Relaxed structures: Fm-3m Pd(111) on I4/mcm CuAl2(110)

3 cells of Pd(111) on 1 of CuAl2(110), with [11-2] along [001]; the film is strained by +2.5% and +0.4% in the plane and −1.1% along its normal. The learned potential PET-MAD placed the film on the substrate, for up to three pairs of terminations. DFT then relaxed up to 6 Å on each side of the interface, with the rest of the substrate held and the rest of the film rigid, and the same atoms of each slab alone.

The interface (Al12Cu6Pd18), relaxed in r2SCAN+rVV10:
36
Lattice="4.7912 0 0 2.3956 4.2355 0 0 0 38.4" pbc="T T F"
Al 4.788 2.121 7.351
Cu 1.197 0.002 7.789
Cu 3.594 0 7.786
Al 2.395 2.119 8.499
Al 4.79 0.754 9.892
Al 4.79 3.489 9.89
Al 2.396 2.118 11.225
Cu 1.198 0 11.977
Cu 3.593 0 11.977
Al 4.791 2.118 12.747
Al 2.393 0.775 14.054
Al 2.412 3.459 14.052
Al 4.791 2.114 15.482
Cu 1.209 0.001 16.133
Cu 5.999 4.228 16.13
Al 2.406 2.11 17.636
Al 4.808 0.708 18.16
Al 4.809 3.511 18.158
Pd 5.644 2.11 19.948
Pd 3.188 0.734 19.976
Pd 3.188 3.483 19.977
Pd 4.83 0.703 22.246
Pd 4.828 3.525 22.245
Pd 2.427 2.114 22.265
Pd 1.652 0.713 24.476
Pd 4.054 2.128 24.47
Pd 6.443 3.546 24.476
Pd 3.27 0.728 26.683
Pd 5.665 2.14 26.683
Pd 3.27 3.552 26.683
Pd 4.878 0.726 28.878
Pd 2.482 2.138 28.878
Pd 4.878 3.55 28.878
Pd 1.692 0.729 31.1
Pd 4.088 2.14 31.1
Pd 6.484 3.552 31.1

The strained slab of Fm-3m Pd(111) alone (Pd18), relaxed in r2SCAN+rVV10:
18
Lattice="4.7912 0 0 2.3956 4.2355 0 0 0 25.6" pbc="T T F"
Pd 3.202 0.71 7.285
Pd 5.597 2.122 7.287
Pd 3.2 3.536 7.286
Pd 4.828 0.708 9.511
Pd 2.433 2.119 9.509
Pd 4.828 3.532 9.509
Pd 1.666 0.704 11.702
Pd 4.061 2.116 11.703
Pd 6.457 3.527 11.702
Pd 3.29 0.701 13.897
Pd 5.686 2.113 13.897
Pd 3.29 3.524 13.897
Pd 4.898 0.699 16.092
Pd 2.502 2.111 16.092
Pd 4.898 3.523 16.092
Pd 1.713 0.701 18.315
Pd 4.108 2.113 18.315
Pd 6.504 3.525 18.315

The interface (Al12Cu6Pd18), relaxed in r2SCAN+rVV10:
36
Lattice="4.7912 0 0 2.3956 4.2355 0 0 0 38.4" pbc="T T F"
Al 4.783 0.748 7.297
Al 4.786 3.497 7.295
Al 2.391 2.121 8.546
Cu 1.195 0.005 9.431
Cu 3.589 0.005 9.434
Al 4.786 2.123 10.134
Al 2.392 0.781 11.53
Al 2.393 3.469 11.528
Al 4.791 2.118 12.854
Cu 1.198 0.001 13.618
Cu 3.593 0.002 13.627
Al 2.396 2.119 14.286
Al 4.79 0.745 15.735
Al 4.799 3.497 15.736
Al 2.401 2.119 16.899
Cu 1.205 0.001 17.88
Cu 3.601 0.002 17.862
Al 4.795 2.119 18.306
Pd 2.404 2.121 19.368
Pd 4.813 0.641 20.175
Pd 4.811 3.594 20.177
Pd 1.568 0.756 22.343
Pd 3.921 2.133 22.279
Pd 6.355 3.517 22.354
Pd 3.179 0.741 24.54
Pd 3.183 3.55 24.54
Pd 5.562 2.142 24.551
Pd 4.795 0.74 26.747
Pd 2.399 2.151 26.747
Pd 4.795 3.563 26.747
Pd 1.611 0.738 28.942
Pd 4.007 2.15 28.942
Pd 6.402 3.561 28.942
Pd 3.217 0.74 31.165
Pd 5.613 2.152 31.165
Pd 3.217 3.564 31.165
